Relaxed structures from a DFT study of CH3CNCH3 adsorbed on Co/Si-terminated CoSi2(110)

They can include metastable forms and reference structures, such as a clean host or a free molecule. Learned potentials proposed many of the starting structures, and made any amorphous part.

A slab (C3Co30H6NSi60), relaxed in rev-vdW-DF2 with the first 54 atoms held:
100
Lattice="11.3475 0 0 -3.7825 10.6985 0 0 0 25" pbc="T T F"
Co 0 0 6
Si 6.935 0.446 6
Si 9.456 1.337 6
Co 5.043 1.783 6
Si 0.63 2.229 6
Si 3.152 3.12 6
Co -1.261 3.566 6
Si 5.674 4.012 6
Si 8.195 4.904 6
Co 3.783 5.349 6
Si -0.63 5.795 6
Si 1.891 6.687 6
Co -2.522 7.132 6
Si 4.413 7.578 6
Si 6.935 8.47 6
Co 2.522 8.915 6
Si -1.891 9.361 6
Si 0.63 10.253 6
Si 1.261 0.446 7.891
Co 8.195 0.892 7.891
Si 3.783 1.337 7.891
Si 6.304 2.229 7.891
Co 1.891 2.675 7.891
Si 8.826 3.12 7.891
Si 0 4.012 7.891
Co 6.935 4.458 7.891
Si 2.522 4.904 7.891
Si 5.043 5.795 7.891
Co 0.63 6.241 7.891
Si 7.565 6.687 7.891
Si -1.261 7.578 7.891
Co 5.674 8.024 7.891
Si 1.261 8.47 7.891
Si 3.782 9.361 7.891
Co -0.63 9.807 7.891
Si 6.304 10.253 7.891
Co 0 0 9.783
Si 6.935 0.446 9.783
Si 9.456 1.337 9.783
Co 5.043 1.783 9.783
Si 0.63 2.229 9.783
Si 3.152 3.12 9.783
Co -1.261 3.566 9.783
Si 5.674 4.012 9.783
Si 8.195 4.904 9.783
Co 3.783 5.349 9.783
Si -0.63 5.795 9.783
Si 1.891 6.687 9.783
Co -2.522 7.132 9.783
Si 4.413 7.578 9.783
Si 6.935 8.47 9.783
Co 2.522 8.915 9.783
Si -1.891 9.361 9.783
Si 0.63 10.253 9.783
Co 8.222 0.885 11.636
Co 6.908 4.462 11.649
Co 0.623 6.258 11.623
Co 5.673 8.026 11.616
Co -0.625 9.79 11.616
Si 1.27 0.427 11.698
Si 3.793 1.314 11.7
Si 6.327 2.226 11.664
Si 8.803 3.118 11.658
Si -0.009 4.032 11.698
Si 2.51 4.921 11.696
Si 5.043 5.808 11.67
Si 7.571 6.694 11.696
Si -1.281 7.572 11.717
Si 1.278 8.478 11.714
Si 3.771 9.355 11.699
Si 6.305 10.242 11.668
Co 1.89 2.673 11.767
Si 7.007 0.423 13.54
Co 5.145 1.73 13.508
Si 0.512 2.182 13.522
Si 3.293 3.168 13.51
Co 9.993 3.591 13.5
Si 8.147 4.934 13.539
Co 3.814 5.444 13.509
Si -0.626 5.796 13.533
Si 1.866 6.681 13.535
Si -1.857 9.381 13.541
Si 0.605 10.238 13.54
Co 7.53 10.608 13.509
Si 9.471 1.329 13.588
Si 5.655 4.006 13.59
Co 8.808 7.139 13.588
Si 4.447 7.637 13.55
Si 6.886 8.408 13.556
Co 2.527 8.921 13.591
N 1.282 2.447 15.187
C 2.529 2.886 15.205
H -0.472 1.841 16.167
H 4.261 3.491 16.316
C 0.543 2.167 16.423
C 3.243 3.124 16.495
H 1.042 1.368 16.992
H 0.484 3.072 17.046
H 3.304 2.193 17.085
H 2.705 3.865 17.111

A slab (C3Co30H6NSi60), relaxed in rev-vdW-DF2 with the first 54 atoms held:
100
Lattice="11.3475 0 0 -3.7825 10.6985 0 0 0 25" pbc="T T F"
Co 0 0 6
Si 6.935 0.446 6
Si 9.456 1.337 6
Co 5.043 1.783 6
Si 0.63 2.229 6
Si 3.152 3.12 6
Co -1.261 3.566 6
Si 5.674 4.012 6
Si 8.195 4.904 6
Co 3.783 5.349 6
Si -0.63 5.795 6
Si 1.891 6.687 6
Co -2.522 7.132 6
Si 4.413 7.578 6
Si 6.935 8.47 6
Co 2.522 8.915 6
Si -1.891 9.361 6
Si 0.63 10.253 6
Si 1.261 0.446 7.891
Co 8.195 0.892 7.891
Si 3.783 1.337 7.891
Si 6.304 2.229 7.891
Co 1.891 2.675 7.891
Si 8.826 3.12 7.891
Si 0 4.012 7.891
Co 6.935 4.458 7.891
Si 2.522 4.904 7.891
Si 5.043 5.795 7.891
Co 0.63 6.241 7.891
Si 7.565 6.687 7.891
Si -1.261 7.578 7.891
Co 5.674 8.024 7.891
Si 1.261 8.47 7.891
Si 3.782 9.361 7.891
Co -0.63 9.807 7.891
Si 6.304 10.253 7.891
Co 0 0 9.783
Si 6.935 0.446 9.783
Si 9.456 1.337 9.783
Co 5.043 1.783 9.783
Si 0.63 2.229 9.783
Si 3.152 3.12 9.783
Co -1.261 3.566 9.783
Si 5.674 4.012 9.783
Si 8.195 4.904 9.783
Co 3.783 5.349 9.783
Si -0.63 5.795 9.783
Si 1.891 6.687 9.783
Co -2.522 7.132 9.783
Si 4.413 7.578 9.783
Si 6.935 8.47 9.783
Co 2.522 8.915 9.783
Si -1.891 9.361 9.783
Si 0.63 10.253 9.783
Co 6.895 4.461 11.636
Co 0.612 6.242 11.595
Co 5.699 8.03 11.597
Co -0.609 9.789 11.645
Si 1.286 0.437 11.69
Co 8.204 0.874 11.651
Si 3.79 1.32 11.697
Si 6.323 2.232 11.655
Si 8.786 3.117 11.656
Si -0.023 4.023 11.707
Si 2.505 4.94 11.7
Si 5.041 5.823 11.68
Si 7.581 6.684 11.7
Si -1.276 7.565 11.714
Si 1.282 8.448 11.707
Si 3.793 9.329 11.692
Si 6.31 10.251 11.671
Co 1.902 2.689 11.765
Si 6.941 0.34 13.534
Co 5.136 1.771 13.493
Si 0.517 2.21 13.515
Si 3.303 3.241 13.498
Co 9.955 3.604 13.506
Co 3.759 5.59 13.53
Si -1.886 9.358 13.53
Si 0.716 10.224 13.531
Co 7.543 10.649 13.503
Si 9.468 1.347 13.572
Si 5.631 4.103 13.612
Si 8.067 4.91 13.576
Si -0.608 5.79 13.555
Si 1.693 6.612 13.608
Co 8.827 7.101 13.58
Si 4.639 7.697 13.624
Si 6.945 8.431 13.561
Co 2.592 8.759 13.577
N 1.273 2.561 15.175
C 2.509 3.025 15.193
H -0.471 1.929 16.158
H 4.212 3.706 16.306
C 0.514 2.339 16.411
C 3.196 3.333 16.483
H 0.378 3.289 16.95
H 1.043 1.626 17.061
H 3.257 2.433 17.118
H 2.636 4.095 17.052

A slab (C3Co30H6NSi60), relaxed in rev-vdW-DF2 with the first 54 atoms held:
100
Lattice="11.3475 0 0 -3.7825 10.6985 0 0 0 25" pbc="T T F"
Co 0 0 6
Si 6.935 0.446 6
Si 9.456 1.337 6
Co 5.043 1.783 6
Si 0.63 2.229 6
Si 3.152 3.12 6
Co -1.261 3.566 6
Si 5.674 4.012 6
Si 8.195 4.904 6
Co 3.783 5.349 6
Si -0.63 5.795 6
Si 1.891 6.687 6
Co -2.522 7.132 6
Si 4.413 7.578 6
Si 6.935 8.47 6
Co 2.522 8.915 6
Si -1.891 9.361 6
Si 0.63 10.253 6
Si 1.261 0.446 7.891
Co 8.195 0.892 7.891
Si 3.783 1.337 7.891
Si 6.304 2.229 7.891
Co 1.891 2.675 7.891
Si 8.826 3.12 7.891
Si 0 4.012 7.891
Co 6.935 4.458 7.891
Si 2.522 4.904 7.891
Si 5.043 5.795 7.891
Co 0.63 6.241 7.891
Si 7.565 6.687 7.891
Si -1.261 7.578 7.891
Co 5.674 8.024 7.891
Si 1.261 8.47 7.891
Si 3.782 9.361 7.891
Co -0.63 9.807 7.891
Si 6.304 10.253 7.891
Co 0 0 9.783
Si 6.935 0.446 9.783
Si 9.456 1.337 9.783
Co 5.043 1.783 9.783
Si 0.63 2.229 9.783
Si 3.152 3.12 9.783
Co -1.261 3.566 9.783
Si 5.674 4.012 9.783
Si 8.195 4.904 9.783
Co 3.783 5.349 9.783
Si -0.63 5.795 9.783
Si 1.891 6.687 9.783
Co -2.522 7.132 9.783
Si 4.413 7.578 9.783
Si 6.935 8.47 9.783
Co 2.522 8.915 9.783
Si -1.891 9.361 9.783
Si 0.63 10.253 9.783
Co 8.224 0.869 11.649
Si 3.765 1.285 11.617
Si 6.346 2.191 11.624
Co 0.597 6.241 11.598
Co 5.693 8.041 11.594
Co -0.639 9.778 11.625
Si 1.26 0.449 11.694
Co 1.923 2.712 11.731
Si 8.824 3.119 11.691
Si -0.02 4.018 11.702
Si 2.524 4.951 11.714
Si 5.01 5.831 11.705
Si 7.57 6.71 11.706
Si -1.289 7.561 11.713
Si 1.275 8.46 11.687
Si 3.775 9.34 11.688
Si 6.347 10.248 11.714
Co 6.886 4.465 11.772
Co 5.04 1.718 13.423
Si 6.894 0.391 13.499
Si 9.47 1.332 13.518
Si 0.604 2.203 13.524
Si 5.576 3.908 13.539
Si 8.273 4.94 13.502
Si 1.728 6.687 13.537
Si 4.523 7.698 13.532
Si -1.84 9.386 13.535
Si 0.649 10.198 13.534
Si 3.173 3.043 13.633
Co 10.08 3.56 13.573
Co 3.694 5.562 13.632
Si -0.598 5.821 13.578
Co -2.523 7.157 13.59
Si 6.883 8.444 13.584
Co 2.538 8.846 13.582
Co -3.756 10.679 13.587
N 4.772 4.676 15.047
C 3.422 4.254 15.09
H 6.359 5.8 15.825
H 1.544 4.225 16.101
C 5.439 5.32 16.184
C 2.6 4.423 16.331
H 4.796 6.084 16.642
H 2.673 5.437 16.753
H 5.699 4.558 16.936
H 2.918 3.702 17.105

A slab (C3Co30H6NSi60), relaxed in rev-vdW-DF2 with the first 54 atoms held:
100
Lattice="11.3475 0 0 -3.7825 10.6985 0 0 0 25" pbc="T T F"
Co 0 0 6
Si 6.935 0.446 6
Si 9.456 1.337 6
Co 5.043 1.783 6
Si 0.63 2.229 6
Si 3.152 3.12 6
Co -1.261 3.566 6
Si 5.674 4.012 6
Si 8.195 4.904 6
Co 3.783 5.349 6
Si -0.63 5.795 6
Si 1.891 6.687 6
Co -2.522 7.132 6
Si 4.413 7.578 6
Si 6.935 8.47 6
Co 2.522 8.915 6
Si -1.891 9.361 6
Si 0.63 10.253 6
Si 1.261 0.446 7.891
Co 8.195 0.892 7.891
Si 3.783 1.337 7.891
Si 6.304 2.229 7.891
Co 1.891 2.675 7.891
Si 8.826 3.12 7.891
Si 0 4.012 7.891
Co 6.935 4.458 7.891
Si 2.522 4.904 7.891
Si 5.043 5.795 7.891
Co 0.63 6.241 7.891
Si 7.565 6.687 7.891
Si -1.261 7.578 7.891
Co 5.674 8.024 7.891
Si 1.261 8.47 7.891
Si 3.782 9.361 7.891
Co -0.63 9.807 7.891
Si 6.304 10.253 7.891
Co 0 0 9.783
Si 6.935 0.446 9.783
Si 9.456 1.337 9.783
Co 5.043 1.783 9.783
Si 0.63 2.229 9.783
Si 3.152 3.12 9.783
Co -1.261 3.566 9.783
Si 5.674 4.012 9.783
Si 8.195 4.904 9.783
Co 3.783 5.349 9.783
Si -0.63 5.795 9.783
Si 1.891 6.687 9.783
Co -2.522 7.132 9.783
Si 4.413 7.578 9.783
Si 6.935 8.47 9.783
Co 2.522 8.915 9.783
Si -1.891 9.361 9.783
Si 0.63 10.253 9.783
Co 8.193 0.905 11.603
Co 1.936 2.663 11.624
Co 0.617 6.25 11.617
Co -0.658 9.798 11.609
Si 1.246 0.452 11.702
Si 3.812 1.309 11.72
Si 6.282 2.191 11.741
Si 8.859 3.102 11.698
Si 0.028 3.997 11.684
Si 2.5 4.896 11.656
Si 5.029 5.827 11.672
Si 7.559 6.693 11.683
Si -1.277 7.578 11.694
Co 5.672 8.046 11.666
Si 1.253 8.486 11.692
Si 3.759 9.373 11.692
Si 6.31 10.281 11.707
Co 6.909 4.433 11.766
Si 8.362 4.929 13.422
Si 5.546 4.008 13.546
Co 3.711 5.347 13.488
Si 1.862 6.734 13.532
Si 4.333 7.563 13.518
Si 6.969 8.493 13.515
Co -0.008 0.051 13.573
Si 7.093 0.437 13.564
Si 9.391 1.317 13.584
Si 0.77 2.259 13.58
Si 3.166 3.044 13.612
Co -1.183 3.526 13.56
Si -0.577 5.796 13.555
Co -2.509 7.142 13.56
Co 2.478 8.986 13.574
Si -1.886 9.396 13.561
Si 0.479 10.173 13.571
Co 5.107 1.613 13.691
N 6.087 3.615 15.246
C 5.766 2.33 15.309
H 6.572 5.501 16.003
C 6.482 4.468 16.365
H 5.595 0.549 16.512
C 5.862 1.606 16.616
H 7.455 4.148 16.77
H 6.887 1.679 17.023
H 5.727 4.435 17.166
H 5.182 2.072 17.351

A slab (C3Co30H6NSi60), relaxed in rev-vdW-DF2 with the first 54 atoms held:
100
Lattice="11.3475 0 0 -3.7825 10.6985 0 0 0 25" pbc="T T F"
Co 0 0 6
Si 6.935 0.446 6
Si 9.456 1.337 6
Co 5.043 1.783 6
Si 0.63 2.229 6
Si 3.152 3.12 6
Co -1.261 3.566 6
Si 5.674 4.012 6
Si 8.195 4.904 6
Co 3.783 5.349 6
Si -0.63 5.795 6
Si 1.891 6.687 6
Co -2.522 7.132 6
Si 4.413 7.578 6
Si 6.935 8.47 6
Co 2.522 8.915 6
Si -1.891 9.361 6
Si 0.63 10.253 6
Si 1.261 0.446 7.891
Co 8.195 0.892 7.891
Si 3.783 1.337 7.891
Si 6.304 2.229 7.891
Co 1.891 2.675 7.891
Si 8.826 3.12 7.891
Si 0 4.012 7.891
Co 6.935 4.458 7.891
Si 2.522 4.904 7.891
Si 5.043 5.795 7.891
Co 0.63 6.241 7.891
Si 7.565 6.687 7.891
Si -1.261 7.578 7.891
Co 5.674 8.024 7.891
Si 1.261 8.47 7.891
Si 3.782 9.361 7.891
Co -0.63 9.807 7.891
Si 6.304 10.253 7.891
Co 0 0 9.783
Si 6.935 0.446 9.783
Si 9.456 1.337 9.783
Co 5.043 1.783 9.783
Si 0.63 2.229 9.783
Si 3.152 3.12 9.783
Co -1.261 3.566 9.783
Si 5.674 4.012 9.783
Si 8.195 4.904 9.783
Co 3.783 5.349 9.783
Si -0.63 5.795 9.783
Si 1.891 6.687 9.783
Co -2.522 7.132 9.783
Si 4.413 7.578 9.783
Si 6.935 8.47 9.783
Co 2.522 8.915 9.783
Si -1.891 9.361 9.783
Si 0.63 10.253 9.783
Co 8.162 0.88 11.648
Co 1.898 2.67 11.619
Co 0.634 6.239 11.614
Co -0.622 9.819 11.612
Si 1.259 0.44 11.682
Si 3.791 1.34 11.695
Si 6.281 2.24 11.696
Si 8.821 3.089 11.653
Si 0.001 4.012 11.678
Co 6.938 4.486 11.707
Si 2.516 4.898 11.691
Si 5.007 5.777 11.701
Si 7.63 6.697 11.718
Si -1.245 7.589 11.704
Co 5.692 7.997 11.73
Si 1.259 8.472 11.694
Si 3.771 9.344 11.695
Si 6.282 10.278 11.654
Si 6.899 0.439 13.508
Si 9.481 1.341 13.528
Si 0.603 2.226 13.5
Co 10.065 3.568 13.501
Si 5.591 3.997 13.486
Si 4.294 7.531 13.471
Si 6.997 8.471 13.5
Co 7.55 10.678 13.523
Co 5.017 1.782 13.579
Si 3.073 3.083 13.557
Si 8.198 4.919 13.564
Co 3.724 5.321 13.586
Si -0.589 5.775 13.559
Si 1.811 6.664 13.564
Co 2.488 8.913 13.567
Si -1.838 9.443 13.568
Si 0.57 10.241 13.557
Co -2.376 7.21 13.65
C 7.953 6.118 15.03
N 7.384 7.388 14.997
H 6.901 9.143 16.062
H 9.004 4.665 16.204
C 7.347 8.16 16.264
C 8.45 5.602 16.358
H 8.353 8.31 16.681
H 9.112 6.307 16.883
H 7.592 5.375 17.016
H 6.716 7.627 16.989
